Relaxed point defects in In6MoO12 (R-3)

Each is one defect in a periodic cell, named by the atoms that it adds and removes. Nearby atoms may have rearranged, and its site needn't be the most stable one. Unless it was free, the lattice is the bulk crystal's, which may come from another functional.

One O vacancy (In24Mo4O47, charge +2), loosely relaxed in r2SCAN:
75
Lattice="-4.754 -8.2342 0 4.754 -8.2342 0 0 -5.4895 11.9346" pbc="T T T"
In -2.259 -10.572 0.117
Mo 4.662 -8.213 0.103
In 1.411 -9.211 0.153
In 0.925 -13.077 0.306
O -1.096 -12.567 0.452
O 1.976 -11.16 0.538
O -0.754 -9.22 0.503
O 0.908 -15.18 1.094
O 3.15 -8.003 1.141
O 0.508 -1.515 1.06
O -0.879 -6.839 1.925
O 1.57 -5.551 1.879
O -0.697 -4.025 1.944
O -2.037 -10.795 2.347
O 1.165 -9.349 2.438
O 0.849 -12.783 2.47
In -1.36 -12.722 2.711
In -0.853 -8.942 2.722
In 2.22 -11.257 2.795
Mo 0.011 -5.484 2.986
In 1.354 -14.712 3.202
In -3.9 -10.316 3.193
In 2.528 -7.966 3.27
O -0.879 -14.63 3.499
O -2.748 -8.424 3.52
O 3.61 -9.872 3.584
O -1.612 -5.39 4.028
O 0.725 -6.926 4.072
O 0.898 -4.212 4.095
O -0.615 -9.561 4.846
O -1.031 -12.209 4.854
O 1.624 -11.233 4.97
O 1.106 -14.875 5.42
O -3.866 -10.065 5.427
O 2.828 -8.031 5.516
In -0.832 -14.248 5.651
In -2.538 -8.527 5.737
In 3.451 -10.015 5.781
Mo -0.001 -10.936 5.915
In 2.51 -13.43 6.125
In -3.338 -11.962 6.195
In 0.892 -7.477 6.187
O 3.934 -11.938 6.529
O -1.148 -7.167 6.49
O -2.596 -13.903 6.703
O 0.508 -12.622 6.966
O -1.582 -10.764 7.04
O 0.953 -9.715 7.02
O 1.475 -16.513 7.843
O -0.86 -17.769 7.9
O 2.744 -13.564 8.356
O 0.743 -7.271 8.384
O -3.604 -12.068 8.452
In 3.884 -11.753 8.729
In -1.401 -7.26 8.755
In -2.703 -14.018 8.95
Mo 0.107 -16.678 9.073
In 0.881 -12.967 9.111
In 1.313 -9.177 9.102
In -2.069 -10.814 9.157
O -1.135 -12.736 9.505
O 2.016 -11.107 9.467
O -0.893 -9.164 9.508
O -1.638 -16.09 9.658
O 0.773 -15.118 9.854
O 0.722 -17.969 10.099
O 3.645 -14.989 10.906
O 4.137 -12.307 10.851
O -3.098 -14.028 11.033
O 0.932 -12.788 11.342
O 1.173 -9.261 11.308
O -1.955 -10.849 11.388
In 2.215 -11.197 11.714
In -1.292 -12.79 11.756
In -0.843 -8.879 11.758

One Mo vacancy (In24Mo3O48, charge -6), loosely relaxed in r2SCAN:
75
Lattice="-4.754 -8.2342 0 4.754 -8.2342 0 0 -5.4895 11.9346" pbc="T T T"
In 0.829 -13.204 0.142
In -2.34 -10.582 0.139
In 1.517 -9.148 0.14
O -1.137 -12.482 0.625
O 1.878 -11.21 0.626
O -0.736 -9.238 0.627
O 2.733 -7.678 1.112
O -3.256 -6.756 1.115
O 0.533 -2.033 1.111
O -0.662 -6.9 1.975
O 1.565 -5.364 1.981
O -0.888 -4.201 1.985
O 0.776 -12.756 2.596
O -1.924 -10.76 2.596
O 1.153 -9.418 2.595
In -1.329 -12.705 2.769
In 2.162 -11.266 2.77
In -0.828 -8.961 2.769
Mo 0.003 -5.488 2.96
In 1.364 -14.688 3.149
In -3.892 -10.303 3.145
In 2.532 -7.942 3.147
O -0.864 -14.64 3.58
O 3.606 -9.893 3.573
O -2.736 -8.398 3.575
O 0.754 -6.914 4.105
O -1.607 -5.435 4.109
O 0.86 -4.126 4.107
O -0.983 -12.258 4.933
O 1.61 -11.193 4.936
O -0.611 -9.478 4.937
O 1.115 -14.839 5.427
O -3.897 -10.013 5.426
O 2.786 -8.086 5.428
In -0.878 -14.406 5.777
In 3.41 -10.028 5.773
In -2.525 -8.503 5.774
Mo 0.002 -10.979 5.966
In 2.528 -13.455 6.158
In -3.406 -11.929 6.158
In 0.881 -7.551 6.156
O -2.783 -13.871 6.504
O 3.9 -11.945 6.506
O -1.112 -7.118 6.505
O 0.614 -12.478 6.996
O -1.607 -10.763 6.996
O 0.986 -9.7 7
O -0.856 -17.832 7.825
O 1.609 -16.522 7.823
O -0.75 -15.042 7.827
O 2.739 -13.559 8.357
O -3.603 -12.064 8.359
O 0.867 -7.318 8.352
In -2.529 -14.016 8.786
In 3.895 -11.654 8.786
In -1.361 -7.269 8.784
Mo 0.001 -16.47 8.972
In 0.831 -12.997 9.163
In -2.159 -10.691 9.161
In 1.332 -9.253 9.163
O -1.151 -12.539 9.337
O 1.927 -11.198 9.336
O -0.774 -9.201 9.336
O 0.891 -17.757 9.948
O -1.561 -16.594 9.951
O 0.666 -15.058 9.957
O -0.53 -19.924 10.821
O 3.259 -15.201 10.817
O -2.73 -14.279 10.82
O 0.74 -12.72 11.306
O -1.875 -10.747 11.306
O 1.14 -9.476 11.307
In -1.514 -12.809 11.792
In 2.344 -11.375 11.793
In -0.826 -8.753 11.79

One Mo vacancy (In24Mo3O48, charge -5, atomic moments summing to 0.8 μB), relaxed in r2SCAN:
75
Lattice="-4.754 -8.2342 0 4.754 -8.2342 0 0 -5.4895 11.9346" pbc="T T T"
In 0.816 -13.191 0.128
In 1.495 -9.162 0.135
In -2.342 -10.606 0.162
O -1.139 -12.482 0.624
O 1.888 -11.208 0.608
O -0.755 -9.234 0.604
O 2.778 -7.694 1.093
O -3.278 -6.777 1.097
O 0.528 -2.024 1.109
O -0.694 -6.899 1.972
O 1.572 -5.407 1.972
O -0.876 -4.199 1.983
O 1.16 -9.397 2.542
O 0.791 -12.767 2.561
O -1.922 -10.763 2.581
In -1.328 -12.71 2.771
In 2.165 -11.264 2.767
In -0.831 -8.96 2.769
Mo 0.005 -5.491 2.966
In -3.893 -10.303 3.147
In 1.367 -14.69 3.158
In 2.542 -7.947 3.161
O -0.857 -14.645 3.57
O 3.601 -9.89 3.568
O -2.742 -8.4 3.567
O 0.753 -6.926 4.094
O -1.601 -5.438 4.107
O 0.866 -4.134 4.096
O -0.978 -12.261 4.93
O 1.607 -11.19 4.928
O -0.612 -9.484 4.929
O 1.117 -14.837 5.427
O -3.898 -10.016 5.422
O 2.787 -8.084 5.431
In -0.875 -14.405 5.778
In 3.409 -10.028 5.775
In -2.527 -8.505 5.771
Mo 0.002 -10.979 5.966
In 2.531 -13.454 6.161
In -3.405 -11.929 6.156
In 0.878 -7.552 6.155
O -2.784 -13.873 6.501
O 3.901 -11.941 6.509
O -1.114 -7.121 6.505
O 0.616 -12.473 7.003
O -1.604 -10.767 7.004
O 0.982 -9.696 7.003
O -0.862 -17.824 7.836
O 1.604 -16.52 7.825
O -0.75 -15.03 7.838
O 2.745 -13.558 8.366
O -3.598 -12.067 8.364
O 0.86 -7.312 8.363
In -2.539 -14.01 8.771
In 3.895 -11.655 8.785
In -1.364 -7.268 8.775
Mo -0.001 -16.466 8.966
In 0.834 -12.998 9.162
In -2.162 -10.694 9.165
In 1.331 -9.247 9.162
O -1.157 -12.559 9.39
O 1.926 -11.195 9.35
O -0.787 -9.192 9.37
O 0.879 -17.758 9.949
O -1.57 -16.55 9.96
O 0.696 -15.058 9.96
O -0.525 -19.932 10.823
O 3.279 -15.183 10.834
O -2.774 -14.262 10.84
O 0.758 -12.723 11.329
O -1.885 -10.75 11.326
O 1.143 -9.475 11.308
In -1.491 -12.796 11.796
In 2.345 -11.352 11.77
In -0.813 -8.765 11.804

One In vacancy (In23Mo4O48, charge -3), loosely relaxed in r2SCAN:
75
Lattice="-4.754 -8.2342 0 4.754 -8.2342 0 0 -5.4895 11.9346" pbc="T T T"
Mo -4.734 -8.236 0.015
In 0.867 -13.032 0.223
In -2.189 -10.725 0.195
In 1.359 -9.209 0.197
O -0.844 -9.178 0.534
O -1.146 -12.646 0.566
O 1.981 -11.147 0.582
O 0.944 -15.181 1.048
O -4.044 -9.705 1.036
O 3.161 -8.127 1.029
O 1.511 -5.623 1.817
O -0.924 -6.816 1.888
O -0.66 -3.98 1.912
O 0.84 -12.791 2.44
O -1.943 -10.805 2.393
O 1.139 -9.322 2.438
In -1.466 -12.781 2.832
In 2.232 -11.308 2.823
In -0.861 -8.953 2.845
Mo -0.034 -5.544 2.929
In -3.865 -10.331 3.166
O -0.906 -14.681 3.277
In 1.192 -14.693 3.302
In 2.563 -7.996 3.261
O 3.656 -9.903 3.491
O -2.8 -8.41 3.459
O 1.089 -4.166 3.943
O 0.643 -6.863 4.033
O -1.568 -5.214 3.997
O -0.891 -12.002 4.777
O 1.625 -11.119 4.916
O -0.613 -9.31 4.976
O 2.631 -8.216 5.346
O 1.226 -14.859 5.398
O -3.871 -10.061 5.419
In 3.409 -10.028 5.749
In -2.525 -8.472 5.76
Mo -0.004 -11.031 5.996
In -3.397 -12.013 6.097
In 2.522 -13.465 6.157
In 0.87 -7.571 6.183
O 3.881 -11.93 6.511
O -2.929 -13.918 6.567
O -1.115 -7.089 6.611
O -1.598 -10.869 7.026
O 0.718 -12.371 7.061
O 0.907 -9.651 7.074
O -0.902 -17.783 7.885
O 1.641 -16.731 7.936
O -0.603 -14.99 8.079
O 2.763 -13.545 8.428
O -3.638 -12.03 8.4
O 0.87 -7.303 8.504
In -2.56 -13.941 8.639
In 3.882 -11.671 8.752
In -1.358 -7.264 8.795
Mo -0.022 -16.463 8.917
In 0.844 -13.096 9.149
In -2.276 -10.632 9.139
In 1.325 -9.216 9.156
O -1.144 -12.587 9.474
O 1.987 -11.147 9.503
O -0.857 -9.191 9.534
O 1.067 -15.185 10.029
O 0.675 -17.967 10.071
O -1.547 -16.417 10.068
O -3.149 -13.858 10.833
O 4.062 -12.294 10.865
O -0.889 -6.84 10.888
O 0.839 -12.788 11.373
O -1.97 -10.825 11.421
O 1.137 -9.347 11.382
In -1.375 -12.781 11.694
In 2.225 -11.272 11.71
In -0.863 -8.921 11.757

One In vacancy (In23Mo4O48, charge -2, atomic moments summing to 0.8 μB), loosely relaxed in r2SCAN:
75
Lattice="-4.754 -8.2342 0 4.754 -8.2342 0 0 -5.4895 11.9346" pbc="T T T"
Mo -4.741 -8.24 0.019
In 0.862 -13.026 0.208
In -2.192 -10.714 0.189
In 1.357 -9.211 0.199
O -0.839 -9.177 0.548
O -1.15 -12.643 0.56
O 1.991 -11.144 0.584
O 0.954 -15.169 1.042
O 3.163 -8.104 1.039
O -4.048 -9.691 1.053
O 1.523 -5.65 1.835
O -0.932 -6.803 1.898
O -0.641 -3.961 1.948
O 0.84 -12.775 2.43
O -1.955 -10.807 2.396
O 1.149 -9.306 2.45
In -1.448 -12.783 2.817
In 2.223 -11.286 2.83
In -0.857 -8.97 2.844
Mo -0.023 -5.544 2.935
In -3.878 -10.34 3.169
In 2.572 -7.957 3.249
O -0.88 -14.663 3.343
In 1.224 -14.688 3.251
O 3.645 -9.872 3.51
O -2.783 -8.401 3.485
O -1.595 -5.248 4
O 1.092 -4.173 3.965
O 0.637 -6.858 4.055
O -0.861 -11.997 4.764
O 1.644 -11.109 4.934
O -0.593 -9.294 4.997
O 1.197 -14.848 5.399
O -3.88 -10.058 5.413
O 2.646 -8.158 5.378
In 3.411 -10.008 5.752
In -2.539 -8.492 5.761
Mo -0.005 -11.044 6.001
In -3.403 -12.006 6.092
In 2.508 -13.432 6.153
In 0.802 -7.646 6.162
O -2.898 -13.961 6.545
O 3.896 -11.927 6.505
O -1.163 -7.07 6.586
O -1.607 -10.869 7.015
O 0.704 -12.376 7.069
O 0.929 -9.664 7.081
O -0.892 -17.783 7.866
O 1.632 -16.734 7.921
O -0.605 -14.994 8.051
O 2.767 -13.532 8.418
O -3.621 -12.098 8.361
O 0.826 -7.292 8.46
In -2.54 -13.994 8.691
In 3.898 -11.662 8.75
In -1.41 -7.258 8.808
Mo -0.024 -16.465 8.89
In -2.27 -10.661 9.133
In 0.856 -13.085 9.16
In 1.308 -9.209 9.158
O -1.141 -12.599 9.474
O 1.995 -11.14 9.505
O -0.873 -9.183 9.529
O 0.653 -18.012 10.037
O -1.56 -16.4 10.045
O 1.086 -15.2 10.015
O -3.132 -13.885 10.848
O 4.078 -12.303 10.858
O -0.884 -6.837 10.898
O 0.843 -12.792 11.375
O -1.97 -10.825 11.411
O 1.132 -9.344 11.387
In -1.374 -12.782 11.702
In 2.226 -11.271 11.71
In -0.864 -8.93 11.763

One interstitial O atom (In24Mo4O49, charge -2), loosely relaxed in r2SCAN:
77
Lattice="-4.754 -8.2342 0 4.754 -8.2342 0 0 -5.4895 11.9346" pbc="T T T"
Mo 0.009 -16.422 0.023
In 0.885 -13.011 0.199
In -2.234 -10.684 0.189
In 1.374 -9.13 0.193
O -1.105 -12.574 0.574
O 1.959 -11.082 0.573
O -0.874 -9.163 0.57
O 3.17 -7.904 1.035
O 0.542 -1.462 1.027
O 1.005 -15.209 1.056
O -0.887 -6.798 1.93
O 1.608 -5.52 1.929
O -0.737 -3.993 1.938
O 0.947 -12.849 2.373
O -2.132 -10.807 2.372
O 1.176 -9.165 2.369
In -1.274 -12.65 2.863
In 2.125 -11.187 2.858
In -0.853 -8.974 2.851
Mo 0.004 -5.445 2.99
In 1.381 -14.707 3.219
In -3.962 -10.252 3.206
In 2.575 -7.857 3.204
O -0.793 -14.604 3.522
O 3.573 -9.778 3.515
O -2.793 -8.422 3.512
O 0.003 -10.946 3.9
O 0.825 -6.781 4.053
O -1.574 -5.494 4.059
O 0.735 -4.066 4.067
O -1.384 -12.404 5.084
O 1.965 -11.388 5.082
O -0.59 -9.012 5.066
O 1.115 -14.8 5.448
O -3.91 -9.973 5.447
O 2.778 -8.042 5.443
Mo -0.001 -10.939 5.735
In -0.908 -14.388 5.835
In 3.436 -9.993 5.839
In -2.535 -8.439 5.831
In 2.528 -13.304 6.135
In -3.311 -11.94 6.145
In 0.777 -7.569 6.134
O -2.881 -13.953 6.624
O 4.043 -11.919 6.631
O -1.179 -6.949 6.624
O 0.523 -12.424 6.903
O -1.571 -10.636 6.91
O 1.015 -9.73 6.908
O -0.971 -17.72 7.95
O 1.587 -16.593 7.942
O -0.642 -14.936 7.942
O 2.696 -13.481 8.437
O -3.55 -12.014 8.442
O 0.831 -7.327 8.436
In -2.56 -14.009 8.767
In 3.923 -11.638 8.774
In -1.35 -7.186 8.774
Mo 0.007 -16.427 9.002
In 0.813 -12.971 9.088
In -2.16 -10.646 9.094
In 1.357 -9.209 9.098
O -1.147 -12.585 9.515
O 1.983 -11.113 9.505
O -0.858 -9.128 9.514
O 0.664 -17.869 10.047
O -1.632 -16.266 10.026
O 0.886 -15.115 10.055
O 3.725 -14.966 10.88
O -3.174 -13.878 10.857
O 4.131 -12.17 10.872
O 0.847 -12.728 11.38
O -1.981 -10.786 11.384
O 1.119 -9.322 11.388
In -1.343 -12.728 11.773
In 2.233 -11.228 11.773
In -0.875 -8.862 11.776

One interstitial O atom (In24Mo4O49, charge -1, atomic moments summing to 0.9 μB), loosely relaxed in r2SCAN:
77
Lattice="-4.754 -8.2342 0 4.754 -8.2342 0 0 -5.4895 11.9346" pbc="T T T"
Mo -0.003 -16.432 0.003
In 0.886 -12.994 0.188
In -2.228 -10.666 0.188
In 1.34 -9.143 0.236
O -1.114 -12.573 0.542
O 1.983 -11.077 0.565
O -0.868 -9.153 0.589
O 0.971 -15.181 1.041
O -4.178 -9.684 1.027
O 3.14 -7.972 1.038
O -0.911 -6.797 1.945
O 1.603 -5.525 1.906
O -0.714 -3.994 1.914
O 0.926 -12.818 2.36
O -2.091 -10.808 2.385
O 1.147 -9.275 2.455
In -1.31 -12.712 2.779
In 2.181 -11.224 2.871
In -0.867 -8.964 2.865
Mo 0.001 -5.44 2.976
In 1.379 -14.69 3.178
In -3.933 -10.253 3.19
In 2.569 -7.896 3.19
O -0.804 -14.622 3.513
O 3.613 -9.779 3.507
O -2.796 -8.404 3.521
O 0.818 -6.788 4.026
O -1.602 -5.436 4.035
O -0.123 -11.191 4.09
O 0.718 -4.07 4.065
O -1.461 -12.41 5.07
O 1.95 -11.246 5.082
O -0.553 -9.039 5.058
O 1.121 -14.76 5.429
O 2.764 -8.042 5.439
O -3.867 -9.967 5.454
In -0.899 -14.433 5.806
In 3.484 -9.964 5.822
In -2.526 -8.394 5.791
Mo -0.004 -10.927 5.928
In 2.538 -13.288 6.109
In 0.781 -7.553 6.103
In -3.361 -11.929 6.153
O -2.838 -13.92 6.588
O 4.022 -11.905 6.62
O -1.166 -6.932 6.589
O 0.532 -12.424 6.929
O -1.555 -10.677 6.979
O 0.985 -9.714 6.981
O -0.964 -17.718 7.943
O 1.588 -16.568 7.91
O -0.639 -14.937 7.927
O 2.694 -13.48 8.415
O -3.559 -12.021 8.43
O 0.851 -7.307 8.391
In -1.341 -7.183 8.744
In -2.547 -13.995 8.765
In 3.914 -11.631 8.774
Mo 0.021 -16.418 8.984
In 0.833 -12.998 9.148
In 1.371 -9.175 9.138
In -2.181 -10.652 9.152
O -1.137 -12.581 9.509
O 1.972 -11.11 9.499
O -0.858 -9.117 9.5
O 0.684 -17.878 10.024
O -1.612 -16.259 10.023
O 0.899 -15.124 10.063
O -0.967 -6.725 10.843
O -3.156 -13.864 10.864
O 4.11 -12.185 10.87
O 0.836 -12.736 11.401
O -1.973 -10.781 11.39
O 1.125 -9.304 11.38
In 2.222 -11.225 11.745
In -1.36 -12.728 11.779
In -0.869 -8.854 11.757

One interstitial Mo atom (In24Mo5O48, charge +6), loosely relaxed in r2SCAN:
77
Lattice="-4.754 -8.2342 0 4.754 -8.2342 0 0 -5.4895 11.9346" pbc="T T T"
Mo -0.002 -16.468 0.096
In 0.852 -13.04 0.183
In -2.214 -10.687 0.185
In 1.362 -9.211 0.183
O -1.124 -12.594 0.589
O 1.963 -11.147 0.587
O -0.836 -9.199 0.587
O 0.964 -15.214 1.102
O -4.157 -9.718 1.086
O 3.169 -8.014 1.091
O -0.979 -6.826 1.837
O 1.641 -5.67 1.842
O -0.674 -3.981 1.853
O 0.867 -12.798 2.493
O -2.01 -10.819 2.491
O 1.143 -9.323 2.494
Mo -0.002 -5.497 2.458
In -1.274 -12.699 2.824
In 2.133 -11.223 2.824
In -0.854 -9.015 2.822
In 1.293 -14.711 3.183
In -3.88 -10.227 3.179
In 2.584 -7.989 3.181
O -0.922 -14.618 3.581
O 3.615 -9.946 3.575
O -2.693 -8.361 3.578
O 0.625 -6.848 3.98
O -1.491 -5.353 3.99
O 0.866 -4.269 3.985
O -1.143 -12.212 5.091
O 1.647 -11.348 5.095
O -0.497 -9.377 5.091
Mo 0.005 -5.485 5.191
O 1.097 -14.745 5.376
O -3.808 -10.047 5.378
O 2.713 -8.143 5.381
In -0.972 -14.478 5.757
In 3.521 -10.069 5.752
In -2.546 -8.385 5.756
Mo 0.001 -10.979 6.138
O -0.946 -6.804 6.2
O 1.616 -5.653 6.206
O -0.66 -4.01 6.207
In 2.125 -13.233 6.298
In -3.008 -11.689 6.305
In 0.889 -8.015 6.302
O 0.344 -12.498 7.195
O -1.482 -10.521 7.205
O 1.132 -9.923 7.207
O -0.695 -17.96 7.767
O 1.645 -16.319 7.769
O -0.945 -15.123 7.772
O 2.767 -13.441 8.314
O -3.515 -12.144 8.317
O 0.75 -7.355 8.319
In 4.017 -11.643 8.849
Mo -0.003 -16.467 8.902
In -2.586 -14.123 8.85
In -1.433 -7.17 8.851
In 0.891 -12.972 9.287
In -2.172 -10.751 9.296
In 1.281 -9.214 9.296
O -1.162 -12.686 9.522
O 2.063 -11.132 9.526
O -0.897 -9.118 9.534
O 0.718 -17.887 9.911
O -1.587 -16.384 9.916
O 0.865 -15.14 9.915
O -0.486 -20.407 10.905
O 3.656 -14.921 10.905
O -3.163 -14.07 10.907
O 0.881 -12.772 11.438
O -1.992 -10.849 11.449
O 1.114 -9.33 11.448
In -1.408 -12.859 11.656
In 2.335 -11.268 11.663
In -0.914 -8.817 11.67

One interstitial Mo atom (In24Mo5O48, charge +5, atomic moments summing to 0.9 μB), loosely relaxed in r2SCAN:
77
Lattice="-4.754 -8.2342 0 4.754 -8.2342 0 0 -5.4895 11.9346" pbc="T T T"
Mo -0.001 -16.467 0.091
In 0.848 -13.039 0.183
In -2.211 -10.681 0.182
In 1.366 -9.215 0.182
O -1.129 -12.591 0.581
O 1.962 -11.152 0.582
O -0.829 -9.197 0.579
O 0.952 -15.204 1.104
O -4.142 -9.708 1.089
O 3.17 -8.029 1.094
O -0.963 -6.826 1.843
O 1.638 -5.661 1.847
O -0.678 -3.989 1.856
O 0.846 -12.795 2.484
O -1.997 -10.804 2.48
O 1.15 -9.341 2.484
Mo 0.001 -5.494 2.524
In -1.298 -12.699 2.822
In 2.141 -11.241 2.822
In -0.843 -8.995 2.816
In 1.272 -14.705 3.195
In -3.865 -10.217 3.191
In 2.589 -8.009 3.192
O -0.933 -14.622 3.577
O 3.624 -9.956 3.57
O -2.69 -8.35 3.574
O 0.65 -6.941 4.006
O -1.581 -5.331 4.014
O 0.936 -4.205 4.011
O -1.122 -12.21 5.072
O 1.634 -11.33 5.077
O -0.504 -9.396 5.07
Mo 0.003 -5.49 5.099
O 1.072 -14.753 5.394
O -3.803 -10.02 5.394
O 2.736 -8.162 5.398
In -0.99 -14.472 5.764
In 3.526 -10.089 5.759
In -2.534 -8.373 5.763
Mo -0.003 -10.976 6.115
O -3.114 -13.895 6.207
O 4.087 -12.219 6.204
O -0.964 -6.825 6.202
In 2.158 -13.245 6.282
In -3.043 -11.713 6.287
In 0.89 -7.975 6.289
O 0.377 -12.494 7.181
O -1.5 -10.551 7.189
O 1.11 -9.894 7.193
O -0.706 -17.951 7.787
O 1.642 -16.336 7.79
O -0.932 -15.116 7.792
O 2.766 -13.453 8.326
O -3.524 -12.137 8.33
O 0.76 -7.349 8.334
In -2.59 -14.104 8.838
In 4.003 -11.657 8.835
In -1.415 -7.175 8.838
Mo -0.003 -16.467 8.906
In 0.888 -12.978 9.273
In -2.177 -10.745 9.282
In 1.288 -9.213 9.283
O -1.159 -12.679 9.523
O 2.057 -11.132 9.525
O -0.894 -9.123 9.532
O 0.717 -17.887 9.927
O -1.588 -16.385 9.93
O 0.865 -15.139 9.929
O -0.506 -20.418 10.902
O 3.671 -14.936 10.905
O -3.159 -14.052 10.907
O 0.884 -12.775 11.431
O -1.996 -10.848 11.443
O 1.116 -9.325 11.442
In -1.394 -12.846 11.668
In 2.316 -11.261 11.673
In -0.911 -8.836 11.678

One interstitial In atom (In25Mo4O48, charge +3), loosely relaxed in r2SCAN:
77
Lattice="-4.754 -8.2342 0 4.754 -8.2342 0 0 -5.4895 11.9346" pbc="T T T"
Mo -0.001 -16.469 0.035
In 0.852 -13.026 0.208
In -2.201 -10.697 0.209
In 1.348 -9.218 0.207
O -1.149 -12.621 0.585
O 1.997 -11.153 0.587
O -0.848 -9.165 0.585
O 0.925 -15.173 1.074
O -4.1 -9.695 1.066
O 3.156 -8.069 1.064
O -0.996 -6.773 1.804
O 1.613 -5.712 1.817
O -0.615 -3.982 1.827
O 0.806 -12.775 2.468
O -1.956 -10.779 2.467
O 1.151 -9.386 2.47
Mo -0.001 -5.496 2.55
In -1.369 -12.718 2.84
In 2.191 -11.295 2.841
In -0.823 -8.928 2.835
In 1.316 -14.677 3.185
In -3.861 -10.274 3.184
In 2.543 -7.988 3.182
O -0.922 -14.638 3.575
O 3.629 -9.94 3.569
O -2.707 -8.352 3.57
O 0.588 -7 3.93
O -1.605 -5.25 3.937
O 1.023 -4.217 3.941
O -1.054 -12.209 5.024
O 1.601 -11.285 5.027
O -0.531 -9.447 5.025
In 0.002 -5.488 5.337
O 1.076 -14.764 5.407
O -3.814 -10.013 5.409
O 2.741 -8.153 5.409
In -0.967 -14.478 5.78
In 3.516 -10.067 5.776
In -2.55 -8.384 5.778
Mo -0.001 -10.974 6.058
In 2.154 -13.225 6.242
In -3.024 -11.718 6.24
In 0.875 -7.985 6.25
O -2.904 -13.843 6.429
O 3.937 -12.061 6.426
O -1.027 -7.03 6.425
O 0.377 -12.504 7.154
O -1.504 -10.55 7.16
O 1.13 -9.892 7.158
O -0.767 -17.879 7.843
O 1.611 -16.428 7.847
O -0.84 -15.097 7.848
O 2.712 -13.513 8.339
O -3.549 -12.059 8.34
O 0.838 -7.366 8.346
In -2.586 -14.042 8.747
In 3.948 -11.684 8.747
In -1.367 -7.21 8.751
Mo -0.003 -16.469 8.945
In 0.863 -13.02 9.254
In -2.203 -10.703 9.26
In 1.335 -9.213 9.262
O -1.166 -12.645 9.495
O 2.031 -11.153 9.498
O -0.863 -9.135 9.504
O 0.715 -17.887 9.997
O -1.587 -16.384 10
O 0.867 -15.14 9.998
O -3.171 -13.966 10.855
O 4.177 -12.235 10.854
O -1 -6.739 10.856
O 0.862 -12.776 11.42
O -1.988 -10.831 11.427
O 1.124 -9.341 11.429
In -1.404 -12.829 11.64
In 2.305 -11.277 11.647
In -0.895 -8.841 11.653

One interstitial In atom (In25Mo4O48, charge +1), loosely relaxed in r2SCAN:
77
Lattice="-4.754 -8.2342 0 4.754 -8.2342 0 0 -5.4895 11.9346" pbc="T T T"
Mo -0.002 -16.471 0.048
In 0.845 -13.024 0.206
In -2.191 -10.698 0.212
In 1.339 -9.227 0.207
O -1.15 -12.607 0.575
O 1.98 -11.161 0.574
O -0.84 -9.169 0.575
O 0.922 -15.156 1.064
O -4.082 -9.691 1.06
O 3.153 -8.084 1.059
O -1.041 -6.797 1.807
O 1.655 -5.738 1.822
O -0.607 -3.93 1.812
O 0.775 -12.767 2.46
O -1.937 -10.764 2.462
O 1.155 -9.412 2.457
Mo -0.009 -5.489 2.512
In -1.405 -12.722 2.854
In 2.2 -11.321 2.858
In -0.807 -8.903 2.856
In 1.315 -14.672 3.189
In -3.857 -10.272 3.194
In 2.533 -7.99 3.19
O -0.909 -14.649 3.57
O 3.625 -9.926 3.56
O -2.718 -8.361 3.567
O 0.587 -7.081 3.928
O -1.658 -5.207 3.92
O 1.082 -4.185 3.938
O -1.052 -12.241 5.031
O -0.548 -9.441 5.029
O 1.646 -11.271 5.054
In 0.008 -5.492 5.254
O 1.085 -14.793 5.419
O -3.849 -10.001 5.422
O 2.764 -8.136 5.422
In -0.956 -14.461 5.783
In 3.482 -10.074 5.783
In -2.528 -8.412 5.787
Mo -0.002 -10.989 6.072
In 2.172 -13.233 6.232
In -3.04 -11.725 6.227
In 0.865 -7.98 6.232
O -2.924 -13.859 6.423
O 3.973 -12.076 6.423
O -1.033 -6.992 6.418
O 0.38 -12.55 7.158
O -1.546 -10.526 7.153
O 1.17 -9.858 7.161
O -0.757 -17.891 7.857
O 1.625 -16.417 7.871
O -0.857 -15.104 7.863
O 2.721 -13.509 8.351
O -3.551 -12.067 8.351
O 0.83 -7.352 8.355
In -2.596 -14.03 8.747
In 3.947 -11.694 8.754
In -1.351 -7.204 8.751
Mo -0.004 -16.468 8.937
In -2.204 -10.694 9.249
In 1.342 -9.21 9.249
In 0.862 -13.02 9.251
O -1.167 -12.639 9.497
O 2.026 -11.156 9.502
O -0.855 -9.136 9.503
O 0.729 -17.887 10.002
O -1.591 -16.399 10.012
O 0.85 -15.125 10.005
O -3.161 -13.957 10.853
O 4.166 -12.219 10.856
O -1.004 -6.75 10.854
O 0.859 -12.777 11.417
O -1.986 -10.826 11.418
O 1.126 -9.34 11.42
In -1.405 -12.824 11.654
In 2.296 -11.272 11.662
In -0.896 -8.845 11.659
